Relaxed surfaces of Mg2PtSi (P63/mmc)

Miller indices refer to the conventional cell with roughly a = 4.2 Å, c = 8.5 Å. A slab's termination, or an adsorbate's site, needn't be the most stable one. Unless it was free, the lattice is the bulk crystal's, which may come from another functional.

A (0001) slab (4 Mg, 2 Pt and 2 Si atoms), relaxed in RPBE:
8
Lattice="4.3366 0 0 -2.1683 3.7556 0 0 0 21.5075" pbc="T T F"
Mg 0 2.504 7.219
Si 0 0 8.531
Pt 2.168 1.252 8.624
Mg 0 2.504 10.032
Mg 2.168 1.252 11.475
Pt 0 2.504 12.884
Si 0 0 12.976
Mg 2.168 1.252 14.289

A (0001) slab with H added as an adsorbate (1 H, 12 Mg, 6 Pt and 6 Si atoms), relaxed in RPBE with the first 12 atoms held:
25
Lattice="0 7.5113 0 -6.5049 3.7556 0 0 0 21.5075" pbc="T T F"
Mg -4.337 2.504 5.969
Mg 0 2.504 5.969
Mg -2.168 6.259 5.969
Si 0 0 7.281
Si -2.168 3.756 7.281
Si -4.337 7.511 7.281
Pt -2.168 1.252 7.374
Pt -4.337 5.008 7.374
Pt 0 5.008 7.374
Mg -4.337 2.504 8.782
Mg 0 2.504 8.782
Mg -2.168 6.259 8.782
Mg -2.168 1.252 10.222
Mg 0 5.008 10.222
Mg -4.337 5.008 10.335
Pt -0.016 2.513 11.614
Pt -2.152 6.269 11.614
Pt -4.337 9.996 11.614
Si -6.49 3.764 11.728
Si -2.184 3.764 11.728
Si -4.337 7.494 11.728
Mg -2.168 1.252 13.034
Mg 0 5.008 13.034
Mg -4.337 5.008 13.377
H -4.337 5.008 15.124

A (0001) slab with H added as an adsorbate (1 H, 12 Mg, 6 Pt and 6 Si atoms), relaxed in RPBE with the first 12 atoms held:
25
Lattice="0 7.5113 0 -6.5049 3.7556 0 0 0 21.5075" pbc="T T F"
Mg -4.337 2.504 5.969
Mg 0 2.504 5.969
Mg -2.168 6.259 5.969
Si 0 0 7.281
Si -2.168 3.756 7.281
Si -4.337 7.511 7.281
Pt -2.168 1.252 7.374
Pt -4.337 5.008 7.374
Pt 0 5.008 7.374
Mg -4.337 2.504 8.782
Mg 0 2.504 8.782
Mg -2.168 6.259 8.782
Mg -2.104 1.215 10.276
Mg -4.401 4.971 10.276
Mg 0 5.081 10.276
Pt -4.317 2.492 11.626
Pt 0 2.527 11.626
Pt -2.188 6.248 11.626
Si -2.168 3.756 11.701
Si -4.337 7.511 11.701
Si 0 0 12.152
Mg -2.256 1.303 13.108
Mg 0 4.906 13.108
Mg -4.249 5.058 13.108
H 0 0 13.749

A (0001) slab with CO added as an adsorbate (1 C, 12 Mg, 1 O, 6 Pt and 6 Si atoms), relaxed in RPBE with the first 12 atoms held:
26
Lattice="0 7.5113 0 -6.5049 3.7556 0 0 0 21.5075" pbc="T T F"
Mg -4.337 2.504 5.969
Mg 0 2.504 5.969
Mg -2.168 6.259 5.969
Si 0 0 7.281
Si -2.168 3.756 7.281
Si -4.337 7.511 7.281
Pt -2.168 1.252 7.374
Pt -4.337 5.008 7.374
Pt 0 5.008 7.374
Mg -4.337 2.504 8.782
Mg 0 2.504 8.782
Mg -2.168 6.259 8.782
Mg -6.5 8.821 10.245
Mg -4.382 4.977 10.316
Mg -2.12 8.725 10.345
Pt -6.5 6.339 11.519
Pt -2.179 6.236 11.629
Pt -4.33 9.994 11.636
Si -2.172 3.736 11.715
Si -4.333 7.497 11.737
Si -0.004 0.025 12.021
Mg -0.015 4.96 13.065
Mg -4.23 4.98 13.237
Mg -2.243 8.756 13.314
C -0.17 0.757 13.916
O -5.68 4.736 14.677

A (0001) slab with CO added as an adsorbate (1 C, 12 Mg, 1 O, 6 Pt and 6 Si atoms), relaxed in RPBE with the first 12 atoms held:
26
Lattice="0 7.5113 0 -6.5049 3.7556 0 0 0 21.5075" pbc="T T F"
Mg -4.337 2.504 5.969
Mg 0 2.504 5.969
Mg -2.168 6.259 5.969
Si 0 0 7.281
Si -2.168 3.756 7.281
Si -4.337 7.511 7.281
Pt -2.168 1.252 7.374
Pt -4.337 5.008 7.374
Pt 0 5.008 7.374
Mg -4.337 2.504 8.782
Mg 0 2.504 8.782
Mg -2.168 6.259 8.782
Mg -4.336 5.006 10.234
Mg -6.504 8.763 10.234
Mg -2.167 1.251 10.256
Pt -4.335 2.503 11.628
Pt -6.503 6.26 11.626
Pt -2.168 6.258 11.626
Si 0 0 11.745
Si -2.167 3.752 11.743
Si -4.333 7.512 11.743
Mg -2.164 1.249 13.132
Mg -4.337 5.007 13.068
Mg 0 5.008 13.068
C -2.096 1.21 15.351
O -2.058 1.188 16.507
